Relaxed structures: P42/mnm CrO2(100) on I41/amd Mo2N(101)

3 cells of CrO2(100) on 2 of Mo2N(101), with [010] along [010]; the film is strained by +2.8% and −3.4% in the plane and +0.4% along its normal. The learned potential PET-MAD placed the film on the substrate, for up to three pairs of terminations. DFT then relaxed up to 6 Å on each side of the interface, with the rest of the substrate held and the rest of the film rigid, and the same atoms of each slab alone.

The interface (18 Cr, 32 Mo, 16 N and 36 O atoms), relaxed in r2SCAN+rVV10:
102
Lattice="4.2552 0 0 0 8.9848 0 0 0 40.96" pbc="T T F"
N 2.12 1.973 6.574
N 4.248 6.466 6.574
Mo 4.25 1.972 6.799
Mo 2.123 6.464 6.799
N 4.249 0.134 7.45
N 2.121 4.626 7.45
Mo 2.124 0.214 7.617
Mo 4.252 4.707 7.617
Mo 2.13 2.884 8.45
Mo 0.003 7.376 8.45
Mo 4.254 1.282 9.325
Mo 2.127 5.774 9.325
N 2.122 3.945 10.348
Mo 4.255 4.1 10.254
N 4.249 8.438 10.348
Mo 2.127 8.593 10.254
N 4.251 2.214 11.229
N 2.124 6.706 11.229
Mo 2.128 2.106 11.311
Mo 0 6.599 11.311
Mo 0 0.364 12.248
Mo 2.128 4.856 12.248
Mo 0 3.31 13.08
Mo 2.128 7.802 13.08
Mo 2.128 1.567 14.017
Mo 0 6.06 14.017
N 0 1.47 14.07
N 2.128 5.962 14.07
N 0 4.22 15.006
N 2.128 8.712 15.006
Mo 2.128 4.122 15.059
Mo 0 8.614 15.059
Mo 0.012 2.38 15.991
Mo 2.127 6.865 15.983
Mo 2.138 0.839 16.77
Mo 4.235 5.319 16.795
Mo 2.149 3.512 17.754
Mo 4.247 7.925 17.761
N 2.103 8.049 17.842
N 0.025 3.545 17.872
Mo 0.058 1.633 18.643
Mo 2.139 6.108 18.597
N 2.203 1.631 18.751
N 0.003 6.081 18.827
Mo 2.068 8.803 19.831
Mo 0.026 4.224 19.895
Mo 2.199 2.713 20.432
Mo 4.091 7.4 20.438
O 0.27 5.683 21.383
O 0.516 3.047 21.537
O 0.757 8.847 21.459
Cr 1.428 1.365 22.576
Cr 1.386 4.476 22.598
Cr 1.575 7.436 22.616
O 2.438 2.939 23.006
O 2.4 5.904 23.223
O 2.417 8.958 23.24
O 0.196 7.426 23.821
O 0.211 1.451 23.898
O 0.207 4.413 23.925
Cr 3.584 2.929 24.746
Cr 3.597 5.924 24.754
Cr 3.612 8.924 24.763
O 2.694 1.44 25.529
O 2.68 4.42 25.525
O 2.716 7.424 25.536
O 0.565 2.924 26.113
O 0.588 5.931 26.1
O 0.598 8.92 26.095
Cr 1.439 4.427 26.947
Cr 1.443 1.435 26.951
Cr 1.447 7.421 26.95
O 2.289 2.929 27.807
O 2.289 5.923 27.807
O 2.289 8.918 27.807
O 0.162 1.431 28.272
O 0.162 4.426 28.272
O 0.162 7.421 28.272
Cr 3.577 2.929 29.145
Cr 3.577 5.923 29.145
Cr 3.577 8.918 29.145
O 2.737 1.431 30.018
O 2.737 4.426 30.018
O 2.737 7.421 30.018
O 0.61 2.929 30.483
O 0.61 5.923 30.483
O 0.61 8.918 30.483
Cr 1.45 1.431 31.356
Cr 1.45 4.426 31.356
Cr 1.45 7.421 31.356
O 2.289 2.929 32.229
O 2.289 5.923 32.229
O 2.289 8.918 32.229
O 0.162 1.431 32.694
O 0.162 4.426 32.694
O 0.162 7.421 32.694
Cr 3.577 2.929 33.567
Cr 3.577 5.923 33.567
Cr 3.577 8.918 33.567
O 2.737 1.431 34.44
O 2.737 4.426 34.44
O 2.737 7.421 34.44

The slab of I41/amd Mo2N(101) alone (32 Mo and 16 N atoms), relaxed in r2SCAN+rVV10:
48
Lattice="4.2552 0 0 0 8.9848 0 0 0 26.88" pbc="T T F"
N 2.12 1.973 6.519
N 4.248 6.466 6.519
Mo 4.25 1.972 6.744
Mo 2.123 6.464 6.744
N 4.249 0.134 7.395
N 2.121 4.626 7.395
Mo 2.124 0.214 7.561
Mo 4.252 4.707 7.561
Mo 2.13 2.884 8.395
Mo 0.003 7.376 8.395
Mo 4.254 1.282 9.27
Mo 2.127 5.774 9.27
Mo 4.255 4.1 10.199
Mo 2.127 8.593 10.199
N 2.122 3.945 10.293
N 4.249 8.438 10.293
N 4.251 2.214 11.174
N 2.124 6.706 11.174
Mo 2.128 2.106 11.256
Mo 0 6.599 11.256
Mo 0 0.364 12.193
Mo 2.128 4.856 12.193
Mo 0 3.31 13.025
Mo 2.128 7.802 13.025
N 0 1.47 14.014
Mo 2.128 1.567 13.962
N 2.128 5.962 14.014
Mo 0 6.06 13.962
Mo 2.128 4.122 15.004
N 0 4.22 14.951
Mo 0 8.614 15.004
N 2.128 8.712 14.951
Mo 0 2.355 15.947
Mo 2.128 6.848 15.947
Mo 2.128 0.799 16.738
Mo 0 5.291 16.738
Mo 2.127 3.451 17.687
Mo 0 7.944 17.687
N 4.255 3.467 17.756
N 2.127 7.959 17.756
Mo 0.001 1.657 18.725
Mo 2.129 6.149 18.725
N 2.129 2.076 19.296
N 0.001 6.568 19.295
Mo 2.128 0.077 19.437
Mo 0 4.569 19.437
Mo 2.128 3.656 20.404
Mo 0 8.149 20.404

The strained slab of P42/mnm CrO2(100) alone (18 Cr and 36 O atoms), relaxed in r2SCAN+rVV10:
54
Lattice="4.2552 0 0 0 8.9848 0 0 0 25.92" pbc="T T F"
O 0.915 0.073 6.571
O 0.915 3.067 6.571
O 0.916 6.063 6.571
Cr 1.464 1.57 7.459
Cr 1.464 4.565 7.459
Cr 1.464 7.56 7.459
O 2.547 0.07 8.188
O 2.547 3.065 8.188
O 2.547 6.061 8.189
O 0.355 1.566 8.83
O 0.355 4.561 8.83
O 0.355 7.556 8.83
Cr 3.679 0.068 9.658
Cr 3.679 3.063 9.658
Cr 3.679 6.058 9.658
O 2.819 1.567 10.466
O 2.819 4.561 10.466
O 2.819 7.556 10.466
O 0.69 0.07 11.024
O 0.69 3.065 11.024
O 0.69 6.06 11.024
Cr 1.544 1.567 11.868
Cr 1.544 4.562 11.868
Cr 1.544 7.556 11.868
O 2.393 0.07 12.727
O 2.393 3.064 12.727
O 2.393 6.059 12.727
O 0.266 1.567 13.193
O 0.266 4.562 13.193
O 0.266 7.557 13.193
Cr 3.681 0.07 14.066
Cr 3.681 3.064 14.066
Cr 3.681 6.059 14.066
O 2.841 1.567 14.938
O 2.841 4.562 14.938
O 2.841 7.557 14.938
O 0.714 0.07 15.404
O 0.714 3.064 15.404
O 0.714 6.059 15.404
Cr 1.553 1.567 16.277
Cr 1.553 4.562 16.277
Cr 1.553 7.557 16.277
O 2.393 0.07 17.149
O 2.393 3.064 17.149
O 2.393 6.059 17.149
O 0.266 1.567 17.615
O 0.266 4.562 17.615
O 0.266 7.557 17.615
Cr 3.681 0.07 18.488
Cr 3.681 3.064 18.488
Cr 3.681 6.059 18.488
O 2.841 1.567 19.36
O 2.841 4.562 19.36
O 2.841 7.557 19.36

The slab of I41/amd Mo2N(101) alone (32 Mo and 16 N atoms), relaxed in r2SCAN+rVV10:
48
Lattice="4.2552 0 0 0 8.9848 0 0 0 28" pbc="T T F"
N 0 0.082 7.001
N 2.128 4.574 7.001
Mo 2.128 0.325 7.205
Mo 0.001 4.817 7.205
Mo 2.131 2.863 8.018
Mo 0.004 7.356 8.018
Mo 0.006 1.319 8.771
Mo 2.133 5.812 8.771
Mo 0.004 4.06 9.638
Mo 2.131 8.553 9.638
N 2.125 3.928 9.788
N 4.252 8.42 9.788
N 4.252 2.241 10.717
N 2.125 6.734 10.717
Mo 2.129 2.125 10.868
Mo 0.001 6.617 10.868
Mo 0.004 0.396 11.706
Mo 2.131 4.888 11.706
Mo 0 3.31 12.537
Mo 2.128 7.802 12.537
N 0 1.47 13.527
Mo 2.128 1.567 13.474
N 2.128 5.962 13.527
Mo 0 6.06 13.474
Mo 2.128 4.122 14.517
N 0 4.22 14.464
Mo 0 8.614 14.517
N 2.128 8.712 14.464
Mo 0 2.379 15.454
Mo 2.128 6.872 15.454
Mo 2.128 0.745 16.283
Mo 0 5.244 16.28
Mo 2.127 3.459 17.163
Mo 0 7.95 17.165
N 0 3.425 17.316
N 2.127 7.909 17.318
N 2.128 1.627 18.25
N 0 6.116 18.252
Mo 0 1.589 18.395
Mo 2.128 6.074 18.406
Mo 0 4.311 19.337
Mo 2.128 8.806 19.327
Mo 2.127 2.781 19.955
Mo 0 7.275 19.955
Mo 0 0.875 20.805
Mo 2.127 5.37 20.812
N 2.128 1.064 21.005
N 0 5.557 21.008
